Relaxed surfaces of FeC2N2S2 (C2/m)

Miller indices refer to the conventional cell with roughly a = 10.6 Å, b = 3.7 Å, c = 6.2 Å, beta = 105.0°. A slab's termination, or an adsorbate's site, needn't be the most stable one. Unless it was free, the lattice is the bulk crystal's, which may come from another functional.

A (001) slab (8 C, 4 Fe, 8 N and 8 S atoms), relaxed in RPBE:
28
Lattice="5.5895 0 0 -2.4704 6.9756 0 0 0 23.237" pbc="T T F"
S 1.79 2.638 6.119
S 0.555 6.125 6.119
C 3.31 3.179 6.461
C 2.075 6.667 6.461
N 0.031 0.083 6.75
N -1.204 3.571 6.75
Fe 1.63 0.62 7.812
Fe 0.394 4.107 7.812
N 3.228 1.156 8.872
N 1.993 4.644 8.872
C 4.303 1.547 9.162
C 3.068 5.034 9.162
S 0.234 2.088 9.505
S -1.001 5.576 9.505
S 2.967 2.958 13.732
S 1.732 6.446 13.732
C 0.134 0.012 14.075
C -1.102 3.499 14.075
N 1.209 0.403 14.365
N -0.026 3.89 14.365
Fe 2.807 0.939 15.425
Fe 1.572 4.427 15.425
N 4.405 1.475 16.487
N 3.17 4.963 16.487
C -0.109 1.867 16.776
C -1.344 5.355 16.776
S 1.412 2.408 17.118
S 0.176 5.896 17.118

A (001) slab with N added as an adsorbate (8 C, 4 Fe, 9 N and 8 S atoms, net moment 1 μB), relaxed in RPBE with the first 14 atoms held:
29
Lattice="5.5895 0 0 -2.4704 6.9756 0 0 0 23.237" pbc="T T F"
S 1.79 2.638 4.869
S 0.555 6.125 4.869
C 3.31 3.179 5.211
C 2.075 6.667 5.211
N 0.031 0.083 5.5
N -1.204 3.571 5.5
Fe 1.63 0.62 6.562
Fe 0.394 4.107 6.562
N 3.228 1.156 7.622
N 1.993 4.644 7.622
C 4.303 1.547 7.912
C 3.068 5.034 7.912
S 0.234 2.088 8.255
S -1.001 5.576 8.255
S 2.894 3.149 12.477
S 1.611 6.569 12.496
C 0.018 0.127 12.815
C -1.17 3.675 12.853
N 1.103 0.495 13.099
N -0.093 4.036 13.163
Fe 1.601 4.472 14.126
Fe 2.687 0.999 14.18
N 4.287 1.612 15.197
N 2.899 5.134 15.348
C -0.228 2.021 15.468
S 1.285 2.578 15.809
C -1.529 5.508 15.996
S -0.011 6.172 15.988
N 3.139 4.941 16.773

A (001) slab (8 C, 4 Fe, 8 N and 8 S atoms), relaxed in RPBE with the first 14 atoms held:
28
Lattice="5.5895 0 0 -2.4704 6.9756 0 0 0 23.237" pbc="T T F"
S 1.79 2.638 4.869
S 0.555 6.125 4.869
C 3.31 3.179 5.211
C 2.075 6.667 5.211
N 0.031 0.083 5.5
N -1.204 3.571 5.5
Fe 1.63 0.62 6.562
Fe 0.394 4.107 6.562
N 3.228 1.156 7.622
N 1.993 4.644 7.622
C 4.303 1.547 7.912
C 3.068 5.034 7.912
S 0.234 2.088 8.255
S -1.001 5.576 8.255
S 2.833 3.113 12.54
S 1.597 6.595 12.547
C -0.004 0.168 12.888
C -1.235 3.649 12.886
N 1.07 0.562 13.18
N -0.16 4.041 13.175
Fe 2.674 1.093 14.24
Fe 1.442 4.584 14.231
N 4.28 1.626 15.297
N 3.038 5.122 15.301
C -0.236 2.02 15.587
C -1.476 5.513 15.589
S 1.283 2.568 15.923
S 0.046 6.049 15.933

A (001) slab with C added as an adsorbate (9 C, 4 Fe, 8 N and 8 S atoms), relaxed in RPBE with the first 14 atoms held:
29
Lattice="5.5895 0 0 -2.4704 6.9756 0 0 0 23.237" pbc="T T F"
S 1.79 2.638 4.869
S 0.555 6.125 4.869
C 3.31 3.179 5.211
C 2.075 6.667 5.211
N 0.031 0.083 5.5
N -1.204 3.571 5.5
Fe 1.63 0.62 6.562
Fe 0.394 4.107 6.562
N 3.228 1.156 7.622
N 1.993 4.644 7.622
C 4.303 1.547 7.912
C 3.068 5.034 7.912
S 0.234 2.088 8.255
S -1.001 5.576 8.255
S 1.745 6.442 12.407
S 2.984 3.031 12.466
C 0.145 0.003 12.761
C -1.085 3.562 12.827
N 1.215 0.386 13.077
N -0.012 3.948 13.126
Fe 1.649 4.518 14.112
Fe 2.791 0.897 14.155
N 4.415 1.48 15.125
C -0.099 1.875 15.414
N 3.105 4.954 15.431
S 1.41 2.421 15.778
S 0.231 5.967 15.81
C -1.307 5.337 15.98
C 3.266 4.796 16.816

A (111) slab (8 C, 4 Fe, 8 N and 8 S atoms), relaxed in r2SCAN+rVV10:
28
Lattice="5.5895 0 0 0.2437 7.1247 0 0 0 23.4137" pbc="T T F"
S 1.25 5.306 6.983
C 5.334 4.702 7.144
N 1.114 2.039 7.3
N 4.258 4.253 7.266
C 5.626 1.608 7.454
Fe 2.556 3.358 7.613
S 4.1 1.046 7.67
S 2.559 3.418 10.023
N 2.307 0.099 10.151
Fe 3.959 1.202 10.206
C 1.037 2.831 10.247
C 1.482 6.786 10.323
N 5.558 2.386 10.395
S 5.558 6.211 10.585
S 3.798 1.433 12.843
N 3.798 5.26 13.034
C 2.285 0.859 13.106
C 2.73 4.815 13.182
Fe 5.398 6.441 13.223
N 1.215 0.421 13.278
S 1.208 4.227 13.406
Fe 1.211 4.287 15.815
S 5.257 6.599 15.759
C 3.731 6.036 15.975
N 2.654 5.606 16.129
N 5.099 3.391 16.16
C 4.022 2.943 16.284
S 2.517 2.339 16.445

A (110) slab (16 C, 8 Fe, 16 N and 16 S atoms), relaxed in r2SCAN+rVV10:
56
Lattice="7.196 0 0 -0.8388 9.1697 0 0 0 27.2563" pbc="T T F"
S 0.906 4.252 6.996
S 4.089 8.835 6.994
C 0.432 2.764 7.398
C 3.618 7.345 7.395
N 0.094 1.674 7.687
N 3.281 6.255 7.684
Fe 2.93 4.543 8.493
Fe 6.111 9.129 8.496
N 3.11 2.618 8.846
N 6.289 7.204 8.853
C 2.739 1.566 9.205
C 5.92 6.15 9.21
S 2.204 0.111 9.712
S 5.385 4.694 9.715
S 5.901 0.701 10.598
S 1.886 5.286 10.599
C 1.328 3.811 11.052
C 4.507 8.395 11.053
N 0.978 2.744 11.375
N 4.157 7.328 11.375
Fe 0.964 0.823 11.864
Fe 4.144 5.407 11.862
N 4.063 3.481 12.367
N 0.047 8.066 12.369
C 3.688 2.43 12.715
C -0.328 7.015 12.716
S 3.138 0.97 13.222
S 6.318 5.555 13.222
S 6.892 1.505 14.034
S 2.876 6.089 14.034
C 6.342 0.044 14.54
C 2.326 4.629 14.541
N 1.951 3.579 14.889
N 5.128 8.163 14.888
Fe 1.87 1.653 15.395
Fe 5.05 6.236 15.392
N 5.036 4.316 15.881
N 1.018 8.901 15.881
C 4.686 3.249 16.205
C 0.668 7.834 16.203
S 4.128 1.774 16.658
S 0.113 6.359 16.658
S 0.629 2.365 17.541
S 3.81 6.948 17.544
C 0.094 0.91 18.046
C 3.275 5.494 18.051
N 2.904 4.442 18.41
N 6.082 9.025 18.403
Fe 3.084 2.516 18.763
Fe 6.261 7.1 18.76
N 2.733 0.805 19.572
N 5.92 5.386 19.569
C 5.582 4.296 19.858
C 1.557 8.884 19.861
S 5.109 2.807 20.26
S 1.086 7.395 20.262

A (11-1) slab (8 C, 4 Fe, 8 N and 8 S atoms), relaxed in r2SCAN+rVV10:
28
Lattice="5.5895 0 0 -2.7141 6.5966 0 0 0 27.5619" pbc="T T F"
S -0.985 3.775 7.076
C 0.517 3.609 7.684
N 1.593 3.494 8.136
Fe 3.296 3.416 9.08
N -0.872 2.508 10.105
S 3.285 5.573 10.168
C 0.205 2.446 10.559
C -0.783 5.489 10.79
S 1.728 2.373 11.162
N 0.285 5.407 11.254
Fe 1.878 4.677 12.214
N 3.526 4.085 13.149
S 4.747 0.459 13.321
C -0.996 4.024 13.62
C 0.668 0.399 13.956
S 0.515 3.965 14.255
N 1.735 0.338 14.426
Fe 0.669 6.342 15.361
N 2.262 5.613 16.322
S 3.533 2.051 16.414
C -2.26 5.531 16.786
C -0.534 1.978 17.017
S -0.737 5.447 17.408
N 0.544 1.916 17.47
Fe 1.966 1.008 18.496
N 3.668 0.93 19.441
C 4.744 0.816 19.892
S 0.657 0.65 20.5

A (11-3) slab (12 C, 6 Fe, 12 N and 12 S atoms), relaxed in r2SCAN+rVV10:
42
Lattice="5.5895 0 0 0.4049 11.5579 0 0 0 27.2996" pbc="T T F"
S 3.328 8.356 7.21
C 4.833 8.565 7.798
N 0.321 8.727 8.231
S 1.609 0.033 8.788
Fe 2.019 9.187 9.075
C 3.129 0.311 9.356
N 4.196 0.5 9.79
N 3.454 8.995 10.421
S 0.377 3.006 10.615
C 4.534 9.186 10.829
Fe 0.209 0.407 10.988
C 1.89 3.296 11.176
S 0.471 9.449 11.366
N 2.961 3.499 11.598
N 1.859 0.41 12.098
S 4.755 6.007 12.403
C 2.927 0.609 12.526
Fe 4.588 3.458 12.754
C 0.683 6.288 12.963
S 4.44 0.899 13.09
N 1.755 6.484 13.384
N 0.618 3.41 13.918
S 3.52 8.996 14.211
C 1.69 3.606 14.338
Fe 3.375 6.436 14.547
C 5.034 9.285 14.776
S 3.207 3.886 14.899
N 0.513 9.483 15.204
N 5.001 6.394 15.703
S 1.901 0.444 15.936
C 0.482 6.597 16.125
Fe 2.162 9.486 16.314
C 3.427 0.708 16.473
S 1.995 6.888 16.686
N 4.508 0.898 16.88
N 3.764 9.394 17.512
C 4.831 9.583 17.946
Fe 0.352 0.707 18.227
S 0.762 9.861 18.514
N 2.051 1.167 19.07
C 3.128 1.33 19.504
S 4.632 1.538 20.092

A (113) slab (16 C, 8 Fe, 16 N and 16 S atoms), relaxed in r2SCAN+rVV10:
56
Lattice="5.5895 0 0 -2.2267 12.463 0 0 0 27.1271" pbc="T T F"
S 4.396 4.466 7.062
C 0.332 5.062 7.137
N 1.411 5.511 7.199
Fe 2.853 6.527 8.098
N -1.038 7.486 8.201
C 0.039 7.939 8.298
S 1.544 8.549 8.437
S 0.006 1.36 8.674
C 1.52 1.989 8.731
N 2.588 2.461 8.785
Fe 4.239 3.404 9.382
N 0.255 4.355 10.099
C 1.321 4.823 10.178
S 2.84 5.455 10.255
S -1.018 10.738 10.342
C 0.494 11.377 10.369
N 1.561 11.85 10.412
Fe 5.421 0.336 11.06
N 1.461 1.295 11.697
C 2.532 1.759 11.75
S 4.047 2.386 11.791
S 0.214 7.664 12.021
C 1.728 8.295 12.056
N 2.799 8.76 12.101
Fe -1.163 9.73 12.715
N 0.458 10.707 13.337
C 1.529 11.17 13.385
S 3.047 11.79 13.441
S 1.462 4.603 13.696
C 2.979 5.227 13.742
N 4.051 5.689 13.789
Fe 0.084 6.664 14.412
N 1.712 7.635 15.029
C 2.783 8.098 15.075
S -1.291 8.728 15.107
S 2.684 1.541 15.33
C 4.201 2.164 15.38
N -0.317 2.625 15.431
Fe 1.31 3.594 16.062
N 2.939 4.556 16.7
C 4.009 5.024 16.747
S -0.065 5.654 16.789
S 1.662 10.933 16.869
C 3.183 11.563 16.948
N -1.34 12.03 17.027
Fe 2.491 0.521 17.743
N 4.142 1.465 18.338
C 5.21 1.936 18.388
S 1.134 2.569 18.434
S 2.968 7.836 18.697
C -1.116 8.446 18.834
N -0.039 8.9 18.931
Fe 1.66 9.856 19.023
N 3.096 10.877 19.925
C -1.415 11.328 19.988
S 0.109 11.927 20.063
